Relaxed structures from a DFT study of these cases:
- the reaction Sc* + Hacac(g) → Sc(acac)* + H* (on O) at a top Sc atom (originally bonded to 5 O) on bare bixbyite Sc2O3(111)
- a top Sc atom (originally bonded to 5 O) carrying 1 acac (the surface has 1 H on its O atoms) on bare bixbyite Sc2O3(111)

They can include metastable forms and reference structures, such as a clean host or a free molecule. Learned potentials proposed many of the starting structures, and made any amorphous part.

A slab (C5H8O74Sc48), relaxed in r2SCAN+rVV10 with the first 34 atoms held:
135
Lattice="13.8763 0 0 6.9381 12.0172 0 0 0 27.5" pbc="T T F"
O 6.898 2.085 6
O 8.621 4.931 6
O 5.295 5.001 6
O 10.243 1.831 6.31
O 3.403 2.231 6.31
O 7.169 7.955 6.31
O 14.059 1.939 6.417
O 8.526 10.889 6.417
O 19.044 11.206 6.417
O 15.714 4.765 6.463
O 10.146 8.044 6.463
O 15.769 11.226 6.463
Sc 6.938 4.006 6.726
Sc 1.949 0.896 6.787
Sc 12.126 1.24 6.786
Sc 6.74 9.881 6.786
Sc 5.207 1.409 6.898
Sc 10.053 3.804 6.898
Sc 5.555 6.804 6.898
Sc 8.414 1.132 7.011
Sc 13.979 3.92 7.026
Sc 3.711 4.165 7.011
Sc 8.689 6.721 7.011
Sc 10.282 9.968 7.026
Sc 17.368 10.146 7.026
O 13.538 6.071 7.293
Sc 15.597 6.64 7.262
Sc 11.828 7.207 7.261
O 15.726 8.689 7.293
O 12.365 9.275 7.293
Sc 14.204 10.188 7.261
O 12.027 3.328 7.557
O 18.856 8.752 7.557
O 10.745 11.954 7.557
O 6.596 0.077 7.733
O 10.506 5.678 7.739
O 3.708 6.26 7.735
O 5.371 3.08 8.001
O 8.524 3.11 7.997
O 6.919 5.826 7.999
O 12.225 0.869 8.788
O 1.591 1.004 8.784
O 7.023 10.143 8.784
O 14.208 3.935 9.04
O 10.17 9.76 9.037
O 17.252 10.336 9.038
O 8.812 0.713 9.2
O 3.156 4.022 9.194
O 8.842 7.282 9.199
O 15.415 6.787 9.288
O 12.032 7.299 9.279
O 14.172 9.96 9.283
Sc 12.359 2.886 9.583
Sc 13.551 5.871 9.602
Sc 15.886 8.834 9.643
Sc 19.061 9.291 9.565
Sc 12.181 9.361 9.599
Sc 10.19 11.862 9.556
Sc 6.935 0.003 9.773
Sc 3.469 6.005 9.763
Sc 10.406 6.009 9.78
Sc 20.81 12.015 9.789
Sc 10.637 0.144 10.003
Sc 1.761 2.74 9.987
Sc 8.633 2.652 9.971
Sc 4.929 3.21 9.963
Sc 7.263 6.145 9.955
Sc 8.428 9.122 10.003
O 6.618 2.037 10.299
O 8.78 4.733 10.272
O 5.399 5.242 10.294
O 11.966 4.738 10.376
O 17.658 7.995 10.375
O 11.986 11.293 10.367
O 3.57 1.676 10.529
O 6.598 8.085 10.524
O 10.612 2.222 10.573
O 13.816 1.883 10.752
O 19.285 11.002 10.8
O 8.606 11.15 10.779
O 13.885 6.204 11.567
O 12.293 8.907 11.569
O 15.508 9.035 11.637
O 17.097 5.755 11.822
O 10.31 6.335 11.837
O 14.194 11.929 11.818
O 17.084 11.921 11.94
O 1.952 3.279 11.999
O 8.781 8.686 12.01
O 8.404 2.79 12.203
Sc 6.613 1.823 12.328
O 5.089 3.333 12.297
Sc 8.983 4.802 12.292
Sc 5.227 5.377 12.305
O 7.267 5.952 12.288
Sc 3.438 1.878 12.536
Sc 17.061 7.776 12.475
Sc 6.828 8.106 12.53
Sc 12.368 10.887 12.543
Sc 10.386 1.957 12.649
Sc 12.102 5.277 12.561
Sc 14.078 2.167 12.748
Sc 15.236 5.211 12.663
Sc 10.76 8.204 12.667
Sc 13.874 8.041 12.837
Sc 8.683 10.779 12.776
Sc 15.543 10.782 12.805
Sc 18.917 11.241 12.875
O 12.29 1.213 13.028
O 1.759 0.82 13.146
O 5.028 0.789 13.112
O 10.641 3.928 13.105
O 5.071 7.274 13.095
O 6.756 10.08 13.161
O 13.644 4.08 13.275
O 10.56 10.178 13.263
O 17.39 9.693 13.462
O 15.509 7.016 13.561
O 12.197 7.089 13.566
O 13.867 9.956 13.602
O 9.015 0.655 14.136
H 17.633 9.563 14.385
O 18.456 11.547 15.007
C 8.887 0.852 15.41
H 7.44 2.407 15.372
H 6.763 0.778 15.462
C 7.565 1.421 15.836
C 18.075 12 16.107
C 9.87 0.59 16.347
H 7.469 1.532 16.914
H 19.772 11.138 17.08
C 19.027 11.907 17.271
H 12.604 0.849 17.373
H 9.652 0.856 17.373
H 18.508 11.714 18.209

A slab (C5H8O74Sc48), relaxed in r2SCAN+rVV10 with the first 34 atoms held:
135
Lattice="13.8763 0 0 6.9381 12.0172 0 0 0 27.5" pbc="T T F"
O 6.898 2.085 6
O 8.621 4.931 6
O 5.295 5.001 6
O 10.243 1.831 6.31
O 3.403 2.231 6.31
O 7.169 7.955 6.31
O 14.059 1.939 6.417
O 8.526 10.889 6.417
O 19.044 11.206 6.417
O 15.714 4.765 6.463
O 10.146 8.044 6.463
O 15.769 11.226 6.463
Sc 6.938 4.006 6.726
Sc 1.949 0.896 6.787
Sc 12.126 1.24 6.786
Sc 6.74 9.881 6.786
Sc 5.207 1.409 6.898
Sc 10.053 3.804 6.898
Sc 5.555 6.804 6.898
Sc 8.414 1.132 7.011
Sc 13.979 3.92 7.026
Sc 3.711 4.165 7.011
Sc 8.689 6.721 7.011
Sc 10.282 9.968 7.026
Sc 17.368 10.146 7.026
O 13.538 6.071 7.293
Sc 15.597 6.64 7.262
Sc 11.828 7.207 7.261
O 15.726 8.689 7.293
O 12.365 9.275 7.293
Sc 14.204 10.188 7.261
O 12.027 3.328 7.557
O 18.856 8.752 7.557
O 10.745 11.954 7.557
O 6.592 0.075 7.743
O 10.511 5.68 7.743
O 3.708 6.259 7.757
O 5.363 3.081 8.003
O 8.52 3.116 7.983
O 6.916 5.83 8.001
O 12.243 0.869 8.772
O 1.579 1.001 8.781
O 7.031 10.135 8.777
O 14.209 3.932 9.042
O 10.173 9.755 9.033
O 17.246 10.327 9.031
O 8.806 0.721 9.183
O 3.146 4.025 9.223
O 8.846 7.279 9.2
O 15.415 6.787 9.289
O 12.046 7.3 9.282
O 14.177 9.96 9.287
Sc 19.065 9.278 9.547
Sc 12.363 2.887 9.576
Sc 13.562 5.871 9.602
Sc 15.879 8.824 9.635
Sc 12.186 9.369 9.577
Sc 10.192 11.855 9.555
Sc 6.929 0.035 9.812
Sc 3.46 5.995 9.795
Sc 10.406 6.009 9.786
Sc 6.941 12.011 9.771
Sc 10.624 0.16 9.953
Sc 1.756 2.729 9.983
Sc 8.621 2.655 9.969
Sc 4.942 3.189 9.993
Sc 7.259 6.135 9.959
Sc 8.43 9.115 9.997
O 6.624 2.048 10.332
O 8.787 4.742 10.26
O 5.383 5.251 10.314
O 11.99 4.75 10.393
O 17.672 8.011 10.4
O 11.984 11.283 10.372
O 3.55 1.662 10.517
O 10.647 2.229 10.537
O 6.603 8.083 10.525
O 19.274 10.992 10.75
O 13.789 1.858 10.777
O 8.603 11.143 10.775
O 13.953 6.182 11.595
O 12.282 8.896 11.558
O 15.46 8.934 11.627
O 10.314 6.32 11.847
O 17.068 5.808 11.887
O 14.19 11.929 11.85
O 17.047 11.977 11.87
O 1.926 3.266 11.991
O 8.793 8.674 12.001
O 8.483 2.772 12.097
O 5.021 3.322 12.242
Sc 8.981 4.77 12.29
Sc 5.223 5.355 12.326
O 7.271 5.929 12.277
Sc 6.652 1.845 12.486
Sc 3.444 1.864 12.522
Sc 17.182 7.929 12.482
Sc 6.856 8.082 12.53
Sc 12.386 10.902 12.543
Sc 10.383 1.944 12.599
Sc 15.245 5.11 12.642
Sc 12.098 5.26 12.562
Sc 13.807 8.082 12.732
Sc 10.744 8.199 12.672
Sc 18.867 11.11 12.74
Sc 14.021 2.092 12.778
Sc 15.614 10.738 12.793
Sc 8.684 10.774 12.772
O 1.735 0.81 13.146
O 4.999 0.771 13.088
O 10.662 3.915 13.098
O 5.108 7.263 13.109
O 6.761 10.06 13.143
O 12.246 1.087 13.163
O 13.646 4.042 13.293
O 17.419 9.784 13.309
O 10.561 10.166 13.26
O 12.211 7.086 13.552
O 13.885 9.907 13.583
O 15.517 7.015 13.755
O 8.895 0.647 14.117
O 6.935 2.773 14.413
H 15.511 7.177 14.702
C 8.979 0.817 15.392
C 7.391 2.75 15.585
H 10.928 0.105 15.831
H 16.636 10.871 15.821
H 6.959 4.786 16.047
C 8.325 1.823 16.095
C 16.834 11.901 16.127
C 6.857 3.806 16.519
H 5.788 3.633 16.667
H 8.551 1.9 17.15
H 16.751 11.991 17.208
H 7.355 3.816 17.486

A slab (C5H8O74Sc48), relaxed in r2SCAN+rVV10 with the first 34 atoms held:
135
Lattice="13.8763 0 0 6.9381 12.0172 0 0 0 27.5" pbc="T T F"
O 6.898 2.085 6
O 8.621 4.931 6
O 5.295 5.001 6
O 10.243 1.831 6.31
O 3.403 2.231 6.31
O 7.169 7.955 6.31
O 14.059 1.939 6.417
O 8.526 10.889 6.417
O 19.044 11.206 6.417
O 15.714 4.765 6.463
O 10.146 8.044 6.463
O 15.769 11.226 6.463
Sc 6.938 4.006 6.726
Sc 1.949 0.896 6.787
Sc 12.126 1.24 6.786
Sc 6.74 9.881 6.786
Sc 5.207 1.409 6.898
Sc 10.053 3.804 6.898
Sc 5.555 6.804 6.898
Sc 8.414 1.132 7.011
Sc 13.979 3.92 7.026
Sc 3.711 4.165 7.011
Sc 8.689 6.721 7.011
Sc 10.282 9.968 7.026
Sc 17.368 10.146 7.026
O 13.538 6.071 7.293
Sc 15.597 6.64 7.262
Sc 11.828 7.207 7.261
O 15.726 8.689 7.293
O 12.365 9.275 7.293
Sc 14.204 10.188 7.261
O 12.027 3.328 7.557
O 18.856 8.752 7.557
O 10.745 11.954 7.557
O 6.604 0.083 7.743
O 10.508 5.678 7.731
O 3.709 6.257 7.731
O 5.374 3.081 7.996
O 8.524 3.107 7.996
O 6.92 5.825 7.994
O 12.218 0.87 8.8
O 1.579 1.004 8.791
O 7.012 10.153 8.791
O 14.209 3.918 9.042
O 10.171 9.763 9.039
O 17.249 10.349 9.05
O 8.827 0.716 9.217
O 3.156 4.01 9.187
O 8.84 7.288 9.189
O 15.419 6.766 9.276
O 12.039 7.3 9.273
O 14.178 9.961 9.274
Sc 12.356 2.889 9.579
Sc 13.554 5.867 9.594
Sc 15.887 8.807 9.611
Sc 19.046 9.296 9.57
Sc 12.187 9.361 9.595
Sc 10.196 11.856 9.559
Sc 3.475 5.999 9.765
Sc 10.409 6.018 9.77
Sc 13.895 12.013 9.787
Sc 20.8 12.01 9.8
Sc 7.261 6.15 9.949
Sc 1.77 2.735 9.974
Sc 8.641 2.659 9.964
Sc 4.937 3.206 9.953
Sc 8.426 9.122 10.005
Sc 10.632 0.164 10.065
O 6.629 2.036 10.291
O 8.786 4.739 10.265
O 5.407 5.23 10.283
O 17.661 7.983 10.35
O 11.97 4.745 10.36
O 12.002 11.294 10.368
O 3.58 1.671 10.516
O 6.597 8.089 10.523
O 10.625 2.244 10.57
O 13.787 1.87 10.809
O 19.254 11.023 10.818
O 8.604 11.153 10.784
O 13.896 6.19 11.557
O 12.285 8.901 11.558
O 15.421 8.937 11.566
O 17.113 5.732 11.81
O 10.317 6.359 11.811
O 14.24 11.93 11.848
O 1.976 3.272 11.992
O 8.79 8.687 12.004
O 10.12 0.039 12.065
O 8.412 2.801 12.211
Sc 6.614 1.817 12.311
O 5.095 3.315 12.289
Sc 8.992 4.844 12.279
Sc 5.23 5.364 12.299
O 7.277 5.952 12.263
Sc 3.477 1.863 12.527
Sc 12.127 5.299 12.543
Sc 17.097 7.804 12.489
Sc 6.834 8.084 12.533
Sc 12.4 10.867 12.532
Sc 10.339 2.068 12.677
Sc 14.197 2.214 12.745
Sc 15.267 5.231 12.66
Sc 10.762 8.211 12.668
Sc 15.617 10.612 12.734
Sc 13.874 8.012 12.823
Sc 8.693 10.769 12.779
Sc 18.841 11.033 12.892
O 5.044 0.77 13.092
O 10.665 4.001 13.075
O 5.099 7.226 13.105
O 17.434 9.676 13.139
O 1.799 0.826 13.157
O 6.775 10.049 13.158
O 12.363 1.218 13.279
O 13.676 4.086 13.277
O 10.573 10.183 13.258
O 15.52 7.013 13.562
O 12.192 7.082 13.561
O 13.887 9.915 13.573
H 12.18 1.144 14.231
O 9.7 1.536 14.599
H 7.332 2.182 14.883
O 18.441 11.42 15.026
H 6.715 0.493 15.057
C 8.876 0.711 15.094
C 7.478 1.21 15.366
C 16.109 11.4 15.435
C 17.418 10.849 15.495
H 18.29 8.922 15.592
H 15.303 10.817 15.863
C 17.607 9.531 16.184
H 16.669 9 16.336
H 7.346 1.372 16.44
H 18.077 9.716 17.155

A slab (C5H8O74Sc48), relaxed in r2SCAN+rVV10 with the first 34 atoms held:
135
Lattice="13.8763 0 0 6.9381 12.0172 0 0 0 27.5" pbc="T T F"
O 6.898 2.085 6
O 8.621 4.931 6
O 5.295 5.001 6
O 10.243 1.831 6.31
O 3.403 2.231 6.31
O 7.169 7.955 6.31
O 14.059 1.939 6.417
O 8.526 10.889 6.417
O 19.044 11.206 6.417
O 15.714 4.765 6.463
O 10.146 8.044 6.463
O 15.769 11.226 6.463
Sc 6.938 4.006 6.726
Sc 1.949 0.896 6.787
Sc 12.126 1.24 6.786
Sc 6.74 9.881 6.786
Sc 5.207 1.409 6.898
Sc 10.053 3.804 6.898
Sc 5.555 6.804 6.898
Sc 8.414 1.132 7.011
Sc 13.979 3.92 7.026
Sc 3.711 4.165 7.011
Sc 8.689 6.721 7.011
Sc 10.282 9.968 7.026
Sc 17.368 10.146 7.026
O 13.538 6.071 7.293
Sc 15.597 6.64 7.262
Sc 11.828 7.207 7.261
O 15.726 8.689 7.293
O 12.365 9.275 7.293
Sc 14.204 10.188 7.261
O 12.027 3.328 7.557
O 18.856 8.752 7.557
O 10.745 11.954 7.557
O 6.592 0.077 7.737
O 10.508 5.682 7.741
O 3.71 6.257 7.748
O 5.367 3.079 8.001
O 8.521 3.118 7.987
O 6.922 5.834 8.002
O 12.244 0.869 8.77
O 1.583 1 8.784
O 7.041 10.126 8.784
O 14.207 3.929 9.044
O 10.171 9.766 9.038
O 17.248 10.327 9.03
O 8.807 0.721 9.173
O 3.152 4.019 9.215
O 8.852 7.285 9.215
O 15.415 6.781 9.29
O 12.039 7.301 9.286
O 14.168 9.96 9.286
Sc 10.192 11.867 9.546
Sc 12.36 2.886 9.578
Sc 13.56 5.868 9.608
Sc 19.054 9.265 9.558
Sc 12.182 9.359 9.589
Sc 15.883 8.82 9.652
Sc 6.94 0.039 9.783
Sc 3.469 6.001 9.793
Sc 10.408 6 9.777
Sc 20.81 12.015 9.761
Sc 10.625 0.159 9.945
Sc 1.756 2.743 10.002
Sc 8.621 2.653 9.972
Sc 4.942 3.191 9.984
Sc 7.264 6.134 9.962
Sc 8.439 9.12 10.009
O 6.622 2.041 10.324
O 8.788 4.738 10.265
O 5.404 5.237 10.31
O 11.971 4.739 10.38
O 17.665 8.002 10.392
O 11.996 11.289 10.358
O 3.552 1.661 10.521
O 10.637 2.224 10.538
O 6.624 8.086 10.548
O 19.275 10.992 10.747
O 13.788 1.856 10.779
O 8.596 11.154 10.791
O 13.893 6.186 11.579
O 12.206 8.934 11.601
O 15.449 8.978 11.622
O 17.105 5.754 11.85
O 10.314 6.322 11.847
O 14.2 11.934 11.844
O 17.039 11.968 11.853
O 1.93 3.252 12.011
O 8.457 2.768 12.113
O 8.838 8.749 12.058
O 5.036 3.3 12.262
Sc 8.98 4.754 12.293
Sc 5.212 5.353 12.322
O 7.287 5.94 12.287
Sc 6.626 1.848 12.48
Sc 3.43 1.873 12.521
Sc 6.842 8.056 12.545
Sc 12.509 10.909 12.453
Sc 10.379 1.93 12.617
Sc 12.12 5.234 12.558
Sc 17.096 7.874 12.565
Sc 15.257 5.209 12.675
Sc 10.771 8.1 12.687
Sc 18.831 11.114 12.732
Sc 14.024 2.12 12.777
Sc 13.902 8.024 12.846
Sc 15.645 10.724 12.806
Sc 8.562 10.796 12.766
O 4.966 0.703 13.071
O 10.656 3.904 13.089
O 5.108 7.25 13.105
O 6.737 10.068 13.148
O 1.73 0.79 13.18
O 12.243 1.091 13.152
O 13.642 4.048 13.278
O 17.418 9.786 13.318
O 15.512 7.018 13.584
O 12.203 7.052 13.581
O 13.886 9.936 13.589
O 10.527 10.157 13.556
O 9.056 0.636 14.144
H 10.782 10.553 14.396
O 6.925 2.55 14.47
C 9.087 0.736 15.43
C 7.292 2.467 15.671
H 11.089 0.183 15.834
H 16.91 10.849 15.8
C 17.022 11.883 16.134
C 8.292 1.606 16.169
H 6.614 4.394 16.28
C 6.575 3.366 16.644
H 5.521 3.08 16.673
H 8.454 1.621 17.238
H 16.941 11.936 17.218
H 6.984 3.321 17.65
